Relaxed crystal structures

LaBS3 (Pna21), relaxed in PBE:
{"group": "Pna2_1", "cell": {"a": 7.894, "b": 6.015, "c": 9.03}, "sites": [["La", "4a", 0.1139, 0.0762, 0], ["B", "4a", 0.1492, 0.5944, 0.1718], ["S", "4a", 0.0068, 0.5872, 1.0151], ["S", "4a", 0.2987, 0.3669, 0.2033], ["S", "4a", 0.1711, 0.8367, 0.2924]]}

RbBS3 (P21/c), relaxed in PBE:
{"group": "P2_1/c", "cell": {"a": 7.26, "b": 12.112, "c": 5.887, "beta": 104.27}, "sites": [["Rb", "4e", 0.2411, 0.9185, 0.296], ["B", "4e", 0.7869, 0.7667, 0.3024], ["S", "4e", 0.9374, 0.8012, 0.6087], ["S", "4e", 0.5672, 0.6764, 0.3228], ["S", "4e", 0.6857, 0.5998, 0.6451]]}

PrBS3 (Pna21), relaxed in PBE:
{"group": "Pna2_1", "cell": {"a": 7.754, "b": 6.015, "c": 9.006}, "sites": [["Pr", "4a", 0.1148, 0.0731, 0], ["B", "4a", 0.1468, 0.5965, 0.1717], ["S", "4a", 0.0028, 0.5931, 0.0138], ["S", "4a", 0.2977, 0.3674, 0.2019], ["S", "4a", 0.1715, 0.8364, 0.2942]]}

CsB3S5 (C2), relaxed in PBE:
{"group": "C2", "cell": {"a": 7.208, "b": 9.655, "c": 7.196, "beta": 116.28}, "sites": [["Cs", "2b", 0, 0.665, 0.5], ["B", "2a", 0, -0.0093, 0], ["B", "4c", 0.1359, 0.2738, 0.891], ["S", "4c", 0.1119, 0.0913, 0.8408], ["S", "4c", 0.2911, 0.3705, 0.7869], ["S", "2a", 0, 0.3797, 0]]}

CsB3S5 (P-421m), relaxed in PBE:
{"group": "P-42_1m", "cell": {"a": 6.595, "c": 9.767}, "sites": [["Cs", "2b", 0, 0, 0.5], ["B", "2c", 0, 0.5, 0.8796], ["B", "4e", 0.1643, 0.6643, 0.151], ["S", "4e", 0.1786, 0.6786, 0.9704], ["S", "4e", 0.3334, 0.8334, 0.2496], ["S", "2c", 0, 0.5, 0.2592]]}

TlBS2 (Cc), relaxed in PBE:
{"group": "Cc", "cell": {"a": 6.977, "b": 18.374, "c": 6.096, "beta": 106.21}, "sites": [["Tl", "4a", 0.167, 0.1911, 0.578], ["Tl", "4a", 0.4911, 0.1144, 0.1677], ["B", "4a", 0.9953, 0.0153, 0.1515], ["B", "4a", 0.772, 0.8796, 0.2799], ["S", "4a", 0.1609, 0.017, 0.4628], ["S", "4a", 0.751, 0.9583, 1.0918], ["S", "4a", 0.9194, 0.8838, 0.579], ["S", "4a", 0.631, 0.7992, 0.1691]]}

TlBS2 (C2/c), no spin, relaxed in PBE:
{"group": "C2/c", "cell": {"a": 7.121, "b": 10.812, "c": 5.197, "beta": 113.51}, "sites": [["Tl", "4e", 0, 0.361, 0.25], ["B", "4e", 0, 0.9985, 0.25], ["S", "8f", 0.1565, 0.0937, 0.0889]]}

PbB2S4 (Cc), relaxed in PBE:
{"group": "Cc", "cell": {"a": 6.512, "b": 15.763, "c": 6.151, "beta": 109.05}, "sites": [["Pb", "4a", 0.595, 0.1619, 0.413], ["B", "4a", -0.0235, 0.0161, 0.0952], ["B", "4a", 0.2403, 0.869, 0.4048], ["S", "4a", 0.7894, 0.0072, 0.2818], ["S", "4a", 0.2197, 0.9386, 0.1707], ["S", "4a", 0.0949, 0.8707, 0.6106], ["S", "4a", 0.4447, 0.7842, 0.455]]}
